Relaxed point defects in WSSe (Pnnm)

Each is one defect in a periodic cell, named by the atoms that it adds and removes. Nearby atoms may have rearranged, and its site needn't be the most stable one. Unless it was free, the lattice is the bulk crystal's, which may come from another functional.

One interstitial S atom (S25Se24W24, charge -2), relaxed in r2SCAN+rVV10:
73
Lattice="11.177 0 0 5.5885 0 -9.7029 0 12.895 0" pbc="T T T"
S 9.369 1.607 -9.698
S 14.936 1.573 -9.7
W 7.494 3.094 -9.699
W 13.053 3.053 -9.696
Se 9.341 4.838 -9.7
S 5.59 6.447 -9.692
Se 7.435 8.087 -9.695
Se 13.016 8.058 -9.701
W 14.863 9.802 -9.702
Se 6.577 1.389 -8.073
Se 12.14 1.4 -8.054
W 4.702 3.1 -8.091
W 10.287 3.13 -8.075
S 6.571 4.591 -8.074
S 12.155 4.639 -8.104
S 10.199 8.26 -8.109
S 15.786 8.316 -8.068
W 6.48 9.804 -8.089
W 12.068 9.767 -8.081
Se 10.216 11.495 -8.061
Se 15.778 11.511 -8.074
S 3.762 1.615 -6.454
S 9.371 1.612 -6.454
W 7.508 3.1 -6.452
W 13.085 3.138 -6.473
Se 3.79 4.848 -6.493
Se 9.36 4.851 -6.462
Se 12.995 8.048 -6.463
Se 7.391 8.05 -6.494
W 9.274 9.759 -6.475
W 14.846 9.797 -6.457
S 7.421 11.285 -6.454
S 12.982 11.285 -6.455
Se 12.16 1.421 -4.861
W 4.712 3.14 -4.856
S 6.575 4.653 -4.854
S 4.606 8.247 -4.857
W 6.472 9.757 -4.857
Se 10.198 11.476 -4.86
Se 6.57 1.419 -4.838
W 10.296 3.139 -4.842
S 12.162 4.649 -4.843
S 10.194 8.241 -4.845
W 12.056 9.755 -4.843
Se 4.608 11.476 -4.838
S 3.786 1.612 -3.244
S 9.347 1.612 -3.244
W 1.922 3.1 -3.242
W 7.494 3.136 -3.224
Se 3.774 4.848 -3.236
Se 9.376 4.845 -3.206
Se 7.408 8.044 -3.237
Se 12.98 8.047 -3.206
W 3.684 9.759 -3.225
W 9.26 9.794 -3.246
S 7.399 11.283 -3.244
S 13.006 11.281 -3.244
Se 0.99 1.387 -1.626
Se 6.552 1.401 -1.638
W 4.7 3.13 -1.618
W 10.288 3.093 -1.61
S 0.982 4.581 -1.63
S 6.569 4.636 -1.59
S 4.613 8.257 -1.595
S 10.197 8.303 -1.624
W 6.481 9.766 -1.624
W 12.067 9.795 -1.607
Se 4.629 11.497 -1.645
Se 10.192 11.505 -1.626
Se 9.334 4.808 -0.003
W 3.715 9.843 -0.004
S 1.832 11.323 0
S 7.399 11.289 -0.001

One interstitial S atom (S25Se24W24, charge -1, atomic moments summing to 0.8 μB), relaxed in r2SCAN+rVV10:
73
Lattice="11.177 0 0 5.5885 0 -9.7029 0 12.895 0" pbc="T T T"
S 9.433 1.593 -9.692
S 14.998 1.586 -9.693
W 7.557 3.073 -9.692
W 13.118 3.079 -9.688
Se 9.4 4.825 -9.694
Se 15.023 4.793 -9.694
Se 6.64 1.366 -8.064
Se 12.206 1.395 -8.065
W 4.777 3.085 -8.068
W 10.347 3.119 -8.071
S 12.209 4.636 -8.085
S 10.146 8.263 -8.104
S 15.707 8.337 -8.065
W 6.405 9.813 -8.083
W 12.009 9.777 -8.089
Se 10.15 11.498 -8.084
Se 15.717 11.531 -8.079
S 6.65 4.562 -8.048
S 9.437 1.592 -6.453
W 13.146 3.121 -6.469
Se 3.848 4.83 -6.476
Se 9.416 4.831 -6.452
Se 7.332 8.066 -6.49
Se 12.937 8.066 -6.466
W 9.213 9.774 -6.483
W 14.783 9.819 -6.456
S 7.361 11.3 -6.462
S 12.919 11.304 -6.468
S 3.821 1.597 -6.447
W 7.572 3.074 -6.436
Se 12.217 1.398 -4.86
S 4.546 8.268 -4.861
S 10.135 8.266 -4.852
W 6.413 9.776 -4.86
W 11.998 9.777 -4.853
Se 10.141 11.502 -4.877
Se 6.627 1.394 -4.822
W 4.77 3.119 -4.846
W 10.356 3.119 -4.838
S 6.633 4.63 -4.846
S 12.222 4.628 -4.838
Se 4.551 11.498 -4.838
W 9.196 9.822 -3.263
S 12.948 11.299 -3.252
S 3.85 1.592 -3.231
S 9.407 1.596 -3.237
W 1.985 3.076 -3.243
W 7.556 3.121 -3.216
Se 3.831 4.83 -3.232
Se 9.436 4.829 -3.208
Se 7.352 8.065 -3.246
Se 12.92 8.066 -3.223
W 3.623 9.774 -3.23
S 7.331 11.304 -3.246
S 10.118 8.334 -1.65
Se 1.052 1.365 -1.62
Se 6.619 1.398 -1.615
W 4.759 3.119 -1.61
W 10.364 3.082 -1.616
S 1.061 4.558 -1.633
S 6.622 4.633 -1.595
S 4.56 8.26 -1.614
W 6.421 9.777 -1.628
W 11.991 9.811 -1.631
Se 4.563 11.501 -1.634
Se 10.128 11.531 -1.634
S 0.001 6.448 -0.001
Se 1.745 8.102 -0.004
Se 7.368 8.071 -0.005
W 3.65 9.817 -0.011
W 9.211 9.822 -0.007
S 1.77 11.31 -0.005
S 7.335 11.303 -0.006

One interstitial Se atom (S24Se25W24, charge -2), relaxed in r2SCAN+rVV10:
73
Lattice="11.177 0 0 5.5885 0 -9.7029 0 12.895 0" pbc="T T T"
S 14.907 1.509 -9.701
S 9.352 1.554 -9.698
W 7.472 3.032 -9.7
W 13.022 2.997 -9.697
Se 9.314 4.786 -9.7
Se 5.591 6.447 -9.679
Se 13.042 8.109 -9.7
Se 7.48 8.175 -9.694
W 14.885 9.863 -9.702
Se 6.562 1.334 -8.069
W 4.678 3.033 -8.091
W 10.262 3.081 -8.072
S 6.543 4.526 -8.08
S 12.13 4.588 -8.103
S 10.226 8.311 -8.109
S 15.814 8.383 -8.072
W 12.092 9.816 -8.078
W 6.504 9.872 -8.086
Se 10.237 11.543 -8.056
Se 15.791 11.566 -8.069
Se 12.119 1.351 -8.049
S 9.351 1.564 -6.452
W 13.068 3.09 -6.475
Se 3.773 4.796 -6.499
Se 9.34 4.806 -6.462
Se 7.408 8.104 -6.499
Se 13.014 8.094 -6.461
W 9.292 9.807 -6.476
W 14.863 9.848 -6.454
S 13 11.333 -6.452
S 3.74 1.561 -6.447
W 7.49 3.049 -6.449
S 7.444 11.339 -6.446
Se 12.145 1.376 -4.861
W 4.695 3.093 -4.859
S 6.556 4.608 -4.853
S 4.623 8.294 -4.855
W 6.49 9.804 -4.857
Se 10.214 11.521 -4.86
Se 6.554 1.374 -4.838
W 10.279 3.092 -4.843
S 12.144 4.603 -4.845
S 10.212 8.286 -4.847
W 12.073 9.802 -4.841
Se 4.623 11.521 -4.837
S 9.325 1.558 -3.253
W 9.279 9.842 -3.25
S 13.027 11.334 -3.251
S 3.766 1.565 -3.247
W 1.904 3.052 -3.246
W 7.476 3.089 -3.223
Se 3.755 4.803 -3.238
Se 9.359 4.793 -3.202
Se 7.427 8.089 -3.238
Se 12.996 8.099 -3.201
W 3.7 9.806 -3.224
S 7.419 11.33 -3.247
Se 4.65 11.545 -1.651
Se 0.976 1.332 -1.631
Se 6.531 1.353 -1.643
W 10.265 3.026 -1.613
W 4.676 3.081 -1.62
S 0.955 4.518 -1.626
S 6.543 4.586 -1.59
S 4.638 8.307 -1.596
S 10.226 8.364 -1.618
W 6.506 9.814 -1.626
W 12.09 9.86 -1.608
Se 10.206 11.559 -1.631
Se 9.288 4.721 -0.005
W 3.747 9.9 -0.004
S 7.416 11.342 -0.001
S 1.862 11.387 0

One interstitial Se atom (S24Se25W24, charge -1, atomic moments summing to 0.8 μB), relaxed in r2SCAN+rVV10:
73
Lattice="11.177 0 0 5.5885 0 -9.7029 0 12.895 0" pbc="T T T"
S 14.959 1.548 -9.694
S 9.407 1.564 -9.693
W 7.528 3.035 -9.693
W 13.074 3.044 -9.688
Se 14.965 4.729 -9.696
Se 9.362 4.798 -9.695
Se 6.615 1.332 -8.061
Se 12.172 1.368 -8.061
W 4.744 3.042 -8.065
W 10.315 3.094 -8.07
S 12.174 4.611 -8.086
S 10.181 8.288 -8.103
S 15.739 8.384 -8.06
W 12.041 9.802 -8.086
W 6.438 9.856 -8.077
Se 10.184 11.524 -8.078
Se 15.742 11.564 -8.072
S 6.617 4.516 -8.047
S 9.409 1.565 -6.452
W 13.116 3.097 -6.471
Se 3.821 4.801 -6.482
Se 9.385 4.806 -6.452
Se 7.359 8.095 -6.495
Se 12.968 8.091 -6.463
W 9.243 9.799 -6.483
S 7.395 11.331 -6.454
S 12.946 11.331 -6.464
S 3.787 1.566 -6.442
W 7.544 3.043 -6.432
W 14.81 9.85 -6.45
Se 12.188 1.374 -4.865
S 4.575 8.292 -4.859
S 10.164 8.29 -4.851
W 6.442 9.802 -4.86
W 12.027 9.802 -4.851
Se 10.17 11.526 -4.878
Se 6.598 1.37 -4.82
W 4.741 3.094 -4.848
W 10.326 3.094 -4.839
S 6.604 4.606 -4.847
S 12.193 4.603 -4.839
Se 4.58 11.522 -4.834
W 9.224 9.853 -3.267
S 12.981 11.33 -3.257
S 3.823 1.565 -3.234
S 9.373 1.565 -3.245
W 1.958 3.045 -3.249
W 7.526 3.097 -3.216
Se 3.8 4.805 -3.236
Se 9.41 4.8 -3.204
Se 7.384 8.09 -3.247
Se 12.947 8.095 -3.216
W 3.653 9.799 -3.228
S 7.359 11.331 -3.247
S 10.151 8.38 -1.652
Se 1.027 1.331 -1.626
Se 6.585 1.372 -1.62
W 10.331 3.039 -1.622
W 4.727 3.093 -1.613
S 1.029 4.511 -1.639
S 6.587 4.607 -1.596
S 4.594 8.285 -1.612
W 6.453 9.802 -1.628
W 12.024 9.854 -1.634
Se 4.596 11.527 -1.638
Se 10.153 11.564 -1.638
Se 0.002 6.448 -0.001
Se 7.406 8.098 -0.004
Se 1.804 8.166 -0.003
W 3.694 9.851 -0.01
W 9.24 9.861 -0.005
S 1.809 11.347 -0.004
S 7.361 11.332 -0.005

One interstitial W atom (S24Se24W25, charge +4), relaxed in r2SCAN+rVV10:
73
Lattice="11.177 0 0 5.5885 0 -9.7029 0 12.895 0" pbc="T T T"
W 13.351 3.28 -9.7
Se 9.585 4.877 -9.7
W 11.126 0.111 -9.645
Se 6.734 1.486 -8.074
Se 12.502 1.5 -8.112
W 10.526 3.144 -8.087
W 4.912 3.236 -8.083
S 6.784 4.729 -8.076
S 12.355 4.72 -8.068
S 9.993 8.162 -8.072
S 15.575 8.18 -8.101
W 6.269 9.676 -8.095
W 11.848 9.688 -8.072
Se 9.913 11.386 -8.136
Se 15.601 11.415 -8.086
S 4.001 1.715 -6.459
W 7.703 3.192 -6.468
Se 9.587 4.891 -6.5
Se 7.205 7.963 -6.468
Se 12.783 7.97 -6.486
W 9.062 9.685 -6.451
W 14.649 9.699 -6.485
S 7.192 11.187 -6.466
S 12.786 11.203 -6.468
S 9.566 1.676 -6.449
W 13.308 3.207 -6.436
Se 3.975 4.943 -6.449
Se 6.773 1.484 -4.856
W 10.507 3.204 -4.855
S 6.784 4.722 -4.86
S 4.396 8.168 -4.873
W 6.259 9.679 -4.857
W 11.846 9.684 -4.866
Se 4.406 11.407 -4.868
Se 12.367 1.48 -4.841
W 4.921 3.213 -4.842
S 12.364 4.723 -4.843
S 9.99 8.167 -4.849
Se 9.99 11.409 -4.845
S 3.979 1.687 -3.252
W 7.711 3.21 -3.253
Se 9.556 4.94 -3.261
Se 12.793 7.966 -3.256
W 3.475 9.684 -3.267
S 12.786 11.187 -3.251
S 9.578 1.713 -3.238
W 2.113 3.199 -3.233
Se 3.996 4.91 -3.206
Se 7.203 7.957 -3.246
W 9.061 9.693 -3.237
S 7.193 11.197 -3.249
W 6.258 9.664 -1.658
Se 1.139 1.488 -1.641
Se 6.886 1.492 -1.575
W 4.934 3.17 -1.625
W 10.497 3.239 -1.622
S 1.188 4.737 -1.631
S 6.77 4.73 -1.629
S 4.4 8.151 -1.648
S 9.99 8.179 -1.617
W 11.86 9.676 -1.627
Se 4.358 11.393 -1.577
Se 10.015 11.411 -1.637
S 3.858 1.714 -0.019
S 9.591 1.727 -0.005
W 2.058 3.203 -0.007
Se 9.608 4.984 0
Se 1.571 7.931 -0.008
Se 7.204 7.994 -0.006
W 3.437 9.621 -0.014
W 9.085 9.714 -0.011
S 1.61 11.178 -0.01
S 7.166 11.184 -0.033

One interstitial W atom (S24Se24W25, charge +2, atomic moments summing to 1.9 μB), relaxed in r2SCAN+rVV10:
73
Lattice="11.177 0 0 5.5885 0 -9.7029 0 12.895 0" pbc="T T T"
S 14.802 1.642 -9.697
S 9.256 1.681 -9.697
W 7.397 3.182 -9.695
W 12.942 3.189 -9.696
Se 9.251 4.92 -9.698
W 5.589 6.448 -9.699
Se 7.525 8.051 -9.695
Se 6.478 1.488 -8.065
Se 12.038 1.492 -8.072
W 15.742 3.139 -8.058
W 10.174 3.21 -8.076
S 6.387 4.704 -8.117
S 12.031 4.721 -8.082
S 4.8 8.198 -8.125
S 10.326 8.177 -8.086
W 12.184 9.687 -8.084
W 6.619 9.768 -8.059
Se 4.698 11.41 -8.071
Se 10.319 11.404 -8.078
S 9.239 1.698 -6.46
W 7.393 3.232 -6.454
W 12.976 3.21 -6.464
Se 9.265 4.932 -6.459
Se 14.846 4.91 -6.476
Se 7.51 7.99 -6.482
Se 13.093 7.961 -6.467
W 3.787 9.661 -6.462
W 9.38 9.688 -6.47
S 13.119 11.196 -6.466
S 14.819 1.663 -6.431
S 7.541 11.241 -6.431
Se 6.465 1.508 -4.854
S 12.04 4.736 -4.858
S 10.315 8.161 -4.864
W 6.588 9.685 -4.855
W 12.177 9.682 -4.852
Se 4.711 11.386 -4.861
Se 12.057 1.509 -4.838
W 4.591 3.214 -4.846
W 10.18 3.21 -4.844
S 6.453 4.735 -4.835
S 4.728 8.16 -4.84
Se 10.304 11.387 -4.845
S 9.227 1.655 -3.267
S 1.95 11.233 -3.268
S 3.65 1.7 -3.233
W 7.389 3.208 -3.229
W 12.982 3.235 -3.237
Se 3.675 4.935 -3.232
Se 9.258 4.906 -3.217
Se 1.923 7.986 -3.223
Se 7.503 7.964 -3.24
W 3.792 9.686 -3.234
W 9.375 9.664 -3.245
S 7.529 11.198 -3.238
Se 6.449 1.491 -1.62
Se 12.07 1.486 -1.628
W 10.149 3.128 -1.639
W 4.584 3.209 -1.615
S 6.442 4.719 -1.612
S 11.969 4.698 -1.574
S 4.738 8.175 -1.617
S 10.381 8.192 -1.582
W 6.595 9.686 -1.622
W 1.026 9.756 -1.64
Se 4.731 11.403 -1.627
Se 10.29 11.408 -1.633
Se 9.243 4.845 -0.004
Se 7.517 7.976 -0.001
W 3.826 9.707 -0.003
W 9.372 9.713 -0.004
S 7.512 11.215 -0.001
S 1.966 11.254 -0.002

One interstitial W atom (S24Se24W25, charge +3, atomic moments summing to 2.8 μB), relaxed in r2SCAN+rVV10:
73
Lattice="11.177 0 0 5.5885 0 -9.7029 0 12.895 0" pbc="T T T"
S 9.271 1.676 -9.695
S 14.821 1.67 -9.695
W 7.42 3.188 -9.691
W 12.943 3.187 -9.694
Se 9.28 4.917 -9.695
Se 14.798 4.875 -9.695
W 5.589 6.449 -9.701
Se 6.483 1.502 -8.063
Se 12.055 1.488 -8.067
W 10.189 3.205 -8.072
W 15.761 3.174 -8.065
S 6.431 4.719 -8.114
S 12.037 4.721 -8.077
S 4.747 8.182 -8.127
S 10.321 8.177 -8.086
W 6.598 9.722 -8.078
W 12.17 9.691 -8.084
Se 4.695 11.391 -8.074
Se 10.304 11.408 -8.078
S 9.251 1.698 -6.452
W 12.992 3.215 -6.465
Se 9.284 4.933 -6.458
Se 14.858 4.921 -6.46
Se 7.499 7.976 -6.471
Se 13.073 7.96 -6.468
W 3.77 9.658 -6.457
W 9.364 9.681 -6.476
S 7.513 11.218 -6.456
S 13.106 11.196 -6.462
S 14.844 1.679 -6.443
W 7.409 3.236 -6.446
S 12.056 4.74 -4.862
S 10.298 8.156 -4.87
W 6.568 9.68 -4.857
W 12.156 9.679 -4.855
Se 4.695 11.385 -4.861
Se 6.484 1.51 -4.849
Se 12.074 1.511 -4.838
W 4.612 3.217 -4.844
W 10.2 3.216 -4.842
S 6.47 4.74 -4.829
S 4.712 8.156 -4.837
Se 10.285 11.386 -4.85
W 9.359 9.66 -3.253
S 1.924 11.217 -3.255
S 3.662 1.699 -3.237
S 9.256 1.678 -3.243
W 7.404 3.214 -3.223
W 12.998 3.238 -3.242
Se 3.695 4.935 -3.23
Se 9.27 4.92 -3.228
Se 1.91 7.974 -3.238
Se 7.484 7.963 -3.241
W 3.776 9.681 -3.234
S 7.517 11.198 -3.247
Se 6.464 1.488 -1.62
Se 12.073 1.505 -1.625
W 4.598 3.205 -1.614
W 10.171 3.174 -1.621
S 6.448 4.719 -1.612
S 12.022 4.714 -1.571
S 4.731 8.175 -1.622
S 10.337 8.176 -1.585
W 1.007 9.722 -1.634
W 6.58 9.691 -1.627
Se 4.714 11.408 -1.632
Se 10.285 11.394 -1.636
Se 1.97 8.02 -0.004
Se 7.488 7.979 -0.004
W 3.825 9.709 -0.004
W 9.348 9.708 -0.008
S 1.947 11.226 -0.004
S 7.498 11.219 -0.004

One interstitial W atom (S24Se24W25, charge +1, atomic moments summing to 0.9 μB), relaxed in r2SCAN+rVV10:
73
Lattice="11.177 0 0 5.5885 0 -9.7029 0 12.895 0" pbc="T T T"
S 14.791 1.613 -9.697
S 9.268 1.672 -9.696
W 7.396 3.158 -9.694
W 12.947 3.188 -9.697
Se 14.887 4.8 -9.696
Se 9.238 4.913 -9.697
W 5.589 6.449 -9.701
S 4.826 8.22 -8.157
Se 6.484 1.46 -8.062
Se 12.036 1.49 -8.07
W 10.174 3.208 -8.077
S 6.355 4.679 -8.146
S 12.037 4.72 -8.084
S 10.32 8.177 -8.089
W 12.183 9.687 -8.087
W 6.621 9.807 -8.055
Se 4.693 11.433 -8.068
Se 10.322 11.407 -8.079
W 15.738 3.09 -8.046
S 9.234 1.698 -6.466
W 7.384 3.229 -6.467
W 12.975 3.204 -6.459
Se 9.256 4.93 -6.463
Se 14.849 4.895 -6.485
Se 7.508 8.005 -6.493
Se 13.102 7.963 -6.471
W 3.794 9.664 -6.472
W 9.383 9.694 -6.468
S 13.123 11.196 -6.473
S 14.802 1.64 -6.404
S 7.556 11.259 -6.412
Se 6.458 1.508 -4.857
S 12.035 4.731 -4.852
S 10.321 8.167 -4.859
W 6.597 9.691 -4.853
W 12.186 9.688 -4.855
Se 4.718 11.388 -4.864
Se 12.05 1.508 -4.835
W 4.582 3.207 -4.843
W 10.172 3.205 -4.845
S 6.447 4.728 -4.84
S 4.734 8.165 -4.846
Se 10.31 11.387 -4.842
S 9.212 1.637 -3.286
S 1.966 11.256 -3.295
S 3.645 1.699 -3.225
W 7.386 3.202 -3.231
W 12.974 3.232 -3.227
Se 3.666 4.933 -3.227
Se 9.261 4.89 -3.205
Se 1.92 8.001 -3.213
Se 7.512 7.966 -3.236
W 3.794 9.692 -3.239
W 9.384 9.667 -3.232
S 7.534 11.198 -3.233
W 1.031 9.806 -1.653
Se 6.446 1.489 -1.62
Se 12.076 1.463 -1.63
W 10.147 3.089 -1.644
W 4.585 3.209 -1.611
S 6.448 4.718 -1.61
S 4.731 8.176 -1.615
S 10.414 8.217 -1.554
W 6.594 9.687 -1.621
Se 4.732 11.406 -1.628
Se 10.284 11.436 -1.636
S 11.943 4.675 -1.541
Se 7.53 7.982 -0.002
Se 1.882 8.096 -0.002
W 3.821 9.708 -0.002
W 9.372 9.737 -0.005
S 7.5 11.224 -0.002
S 1.977 11.283 -0.002

W in place of one S atom (S23Se24W25, charge +2), relaxed in r2SCAN+rVV10:
72
Lattice="11.177 0 0 5.5885 0 -9.7029 0 12.895 0" pbc="T T T"
S 15.02 1.628 -9.693
W 7.622 3.153 -9.693
W 13.162 3.15 -9.692
Se 15.036 4.86 -9.694
Se 9.413 4.964 -9.694
Se 6.676 1.426 -8.064
Se 12.18 1.424 -8.105
W 4.774 3.146 -8.08
W 10.295 3.184 -8.094
S 6.625 4.669 -8.061
S 12.218 4.672 -8.105
S 10.152 8.196 -8.087
S 15.738 8.184 -8.092
W 6.421 9.7 -8.09
W 12.01 9.717 -8.099
Se 10.125 11.431 -8.114
Se 15.734 11.414 -8.091
S 3.815 1.64 -6.468
W 13.12 3.155 -6.48
Se 3.82 4.867 -6.482
Se 7.35 7.99 -6.469
Se 12.934 7.994 -6.484
W 9.209 9.712 -6.476
W 14.804 9.703 -6.477
S 7.349 11.219 -6.472
S 12.948 11.222 -6.476
S 9.383 1.665 -6.446
W 7.527 3.173 -6.425
Se 9.368 4.903 -6.428
Se 12.185 1.443 -4.865
S 12.177 4.684 -4.883
S 4.558 8.19 -4.854
S 10.146 8.19 -4.864
W 6.418 9.706 -4.854
W 12.006 9.705 -4.866
Se 4.552 11.417 -4.861
Se 10.141 11.418 -4.856
Se 6.601 1.442 -4.827
W 4.742 3.167 -4.849
W 10.327 3.167 -4.837
S 6.592 4.681 -4.805
W 1.934 3.179 -3.269
Se 3.782 4.904 -3.259
S 9.399 1.643 -3.219
S 3.785 1.671 -3.243
W 7.526 3.152 -3.202
Se 9.399 4.866 -3.205
Se 7.346 7.994 -3.234
Se 12.938 7.989 -3.249
W 3.619 9.712 -3.244
W 9.217 9.703 -3.243
S 7.36 11.222 -3.241
S 12.936 11.219 -3.246
Se 1.089 1.433 -1.631
Se 6.589 1.423 -1.571
W 10.359 3.147 -1.604
W 4.709 3.184 -1.592
S 1.036 4.668 -1.625
S 6.629 4.673 -1.58
S 4.563 8.196 -1.63
S 10.149 8.185 -1.626
W 6.423 9.715 -1.62
W 12.01 9.7 -1.63
Se 4.537 11.429 -1.606
Se 10.146 11.414 -1.626
W 3.916 1.446 0
Se 1.755 7.983 -0.007
Se 7.347 7.997 -0.007
W 3.62 9.69 -0.008
W 9.22 9.703 -0.008
S 1.766 11.21 -0.008
S 7.366 11.225 -0.007

W in place of one S atom (S23Se24W25, charge -2), relaxed in r2SCAN+rVV10:
72
Lattice="11.177 0 0 5.5885 0 -9.7029 0 12.895 0" pbc="T T T"
W 10.137 1.807 -9.697
W 7.666 3.117 -9.701
Se 9.493 4.853 -9.699
Se 12.197 1.376 -8.072
Se 6.718 1.458 -8.079
W 4.781 3.162 -8.096
S 6.661 4.666 -8.121
S 12.238 4.693 -8.115
S 10.132 8.18 -8.101
S 15.717 8.187 -8.099
W 6.409 9.695 -8.085
W 11.976 9.717 -8.096
Se 15.718 11.413 -8.088
Se 10.119 11.462 -8.113
W 10.32 3.274 -7.827
S 3.806 1.672 -6.49
W 13.118 3.206 -6.477
Se 3.821 4.91 -6.536
Se 7.329 7.975 -6.471
Se 12.911 7.988 -6.482
W 9.194 9.694 -6.492
W 14.786 9.699 -6.475
S 7.337 11.214 -6.469
S 12.926 11.213 -6.467
S 9.384 1.68 -6.354
W 7.566 3.214 -6.425
Se 9.331 5.049 -6.335
Se 6.596 1.501 -4.858
W 4.73 3.225 -4.903
S 12.192 4.737 -4.863
S 4.539 8.18 -4.858
S 10.126 8.188 -4.86
W 6.398 9.695 -4.857
W 11.991 9.699 -4.857
Se 4.538 11.416 -4.854
Se 10.12 11.409 -4.86
Se 12.189 1.506 -4.844
W 10.325 3.229 -4.799
S 6.607 4.727 -4.831
Se 3.757 5.052 -3.36
S 3.793 1.68 -3.345
W 1.976 3.223 -3.272
S 9.409 1.669 -3.218
W 7.538 3.194 -3.22
Se 9.413 4.909 -3.171
Se 7.325 7.984 -3.233
Se 12.918 7.978 -3.244
W 3.609 9.694 -3.236
W 9.197 9.696 -3.232
S 7.338 11.211 -3.247
S 12.93 11.214 -3.241
W 4.746 3.28 -1.877
Se 6.605 1.381 -1.626
Se 1.135 1.463 -1.628
W 10.368 3.161 -1.603
S 1.071 4.667 -1.574
S 6.66 4.696 -1.591
S 4.539 8.186 -1.615
S 10.132 8.183 -1.614
W 6.388 9.716 -1.621
W 11.995 9.696 -1.628
Se 10.129 11.415 -1.625
Se 4.529 11.455 -1.601
S 9.465 1.623 0
W 7.572 3.097 -0.002
Se 9.419 4.851 -0.001
Se 1.747 7.977 -0.005
Se 7.318 7.997 -0.006
W 3.616 9.71 0
W 9.191 9.707 -0.01
S 1.742 11.21 -0.004
S 7.327 11.237 -0.005

W in place of one S atom (S23Se24W25, charge +1, atomic moments summing to 0.9 μB), relaxed in r2SCAN+rVV10:
72
Lattice="11.177 0 0 5.5885 0 -9.7029 0 12.895 0" pbc="T T T"
S 15.017 1.638 -9.694
W 7.625 3.178 -9.691
W 13.161 3.166 -9.691
Se 15.036 4.874 -9.695
Se 9.418 4.968 -9.694
Se 6.697 1.437 -8.077
Se 12.166 1.448 -8.123
W 4.78 3.155 -8.087
W 10.295 3.197 -8.122
S 6.628 4.684 -8.065
S 12.213 4.682 -8.092
S 10.15 8.187 -8.085
S 15.735 8.177 -8.09
W 6.418 9.691 -8.089
W 12.009 9.707 -8.097
Se 10.124 11.419 -8.109
Se 15.731 11.408 -8.09
S 3.819 1.65 -6.472
S 9.386 1.68 -6.467
W 13.121 3.163 -6.479
Se 3.824 4.868 -6.481
Se 7.348 7.981 -6.467
Se 12.932 7.985 -6.481
W 9.207 9.703 -6.474
W 14.802 9.697 -6.476
S 7.347 11.211 -6.472
S 12.946 11.215 -6.474
W 7.533 3.177 -6.432
Se 9.383 4.899 -6.434
Se 12.19 1.452 -4.863
S 12.182 4.686 -4.876
S 4.556 8.184 -4.853
S 10.144 8.182 -4.861
W 6.417 9.7 -4.853
W 12.005 9.698 -4.863
Se 4.55 11.413 -4.86
Se 10.139 11.411 -4.855
Se 6.606 1.451 -4.826
W 4.749 3.172 -4.847
W 10.33 3.173 -4.838
S 6.597 4.689 -4.814
W 1.943 3.184 -3.259
Se 3.79 4.909 -3.259
S 3.795 1.679 -3.226
S 9.397 1.652 -3.217
W 7.524 3.163 -3.203
Se 9.401 4.869 -3.207
Se 7.344 7.986 -3.233
Se 12.936 7.981 -3.247
W 3.617 9.705 -3.243
W 9.214 9.696 -3.241
S 7.357 11.215 -3.239
S 12.933 11.213 -3.244
Se 1.097 1.448 -1.618
Se 6.57 1.44 -1.555
W 4.72 3.212 -1.586
W 10.358 3.156 -1.6
S 1.036 4.679 -1.624
S 6.627 4.696 -1.588
S 4.56 8.188 -1.629
S 10.147 8.178 -1.625
W 6.421 9.707 -1.619
W 12.007 9.693 -1.628
Se 4.535 11.419 -1.604
Se 10.143 11.408 -1.623
W 3.901 1.358 -0.028
Se 1.751 7.973 -0.006
Se 7.345 7.987 -0.006
W 3.617 9.681 -0.005
W 9.216 9.696 -0.007
S 1.763 11.2 -0.005
S 7.363 11.217 -0.005

W in place of one S atom (S23Se24W25, charge -1, atomic moments summing to 0.8 μB), relaxed in r2SCAN+rVV10:
72
Lattice="11.177 0 0 5.5885 0 -9.7029 0 12.895 0" pbc="T T T"
S 15.049 1.628 -9.701
W 7.665 3.128 -9.7
Se 9.493 4.855 -9.701
Se 12.186 1.414 -8.069
Se 6.718 1.463 -8.079
W 4.783 3.166 -8.098
S 6.661 4.669 -8.119
S 12.235 4.698 -8.112
S 10.133 8.185 -8.093
S 15.719 8.182 -8.095
W 6.405 9.695 -8.09
W 11.987 9.709 -8.094
Se 10.113 11.429 -8.101
Se 15.718 11.414 -8.09
W 10.315 3.275 -7.832
S 3.812 1.673 -6.49
W 13.122 3.203 -6.477
Se 3.822 4.91 -6.535
Se 7.329 7.979 -6.473
Se 12.917 7.984 -6.48
W 9.195 9.696 -6.477
W 14.787 9.698 -6.477
S 7.337 11.211 -6.472
S 12.929 11.214 -6.471
S 9.379 1.682 -6.356
W 7.562 3.216 -6.423
Se 9.332 5.044 -6.338
Se 6.594 1.503 -4.857
W 4.728 3.227 -4.898
S 12.19 4.735 -4.866
S 4.543 8.182 -4.86
S 10.132 8.183 -4.857
W 6.403 9.697 -4.858
W 11.993 9.697 -4.859
Se 4.538 11.412 -4.858
Se 10.124 11.41 -4.857
Se 12.187 1.51 -4.843
W 10.32 3.23 -4.802
S 6.604 4.73 -4.829
Se 3.757 5.052 -3.36
S 3.789 1.681 -3.342
W 1.975 3.224 -3.271
S 9.411 1.673 -3.214
W 7.538 3.194 -3.221
Se 9.413 4.91 -3.169
Se 7.328 7.984 -3.234
Se 12.918 7.979 -3.243
W 3.607 9.697 -3.242
W 9.199 9.696 -3.238
S 7.341 11.213 -3.244
S 12.925 11.211 -3.241
W 4.741 3.283 -1.874
Se 6.601 1.416 -1.628
Se 1.134 1.468 -1.626
W 10.371 3.166 -1.599
S 1.072 4.672 -1.574
S 6.658 4.701 -1.593
S 4.544 8.185 -1.623
S 10.131 8.181 -1.618
W 6.399 9.709 -1.623
W 11.993 9.694 -1.625
Se 4.525 11.427 -1.614
Se 10.129 11.413 -1.625
W 4.521 1.763 0
W 7.579 3.117 0
Se 9.424 4.86 0.001
Se 1.745 7.973 -0.005
Se 7.327 7.992 -0.006
W 3.607 9.696 -0.006
W 9.198 9.703 -0.007
S 1.745 11.208 -0.006
S 7.337 11.224 -0.006
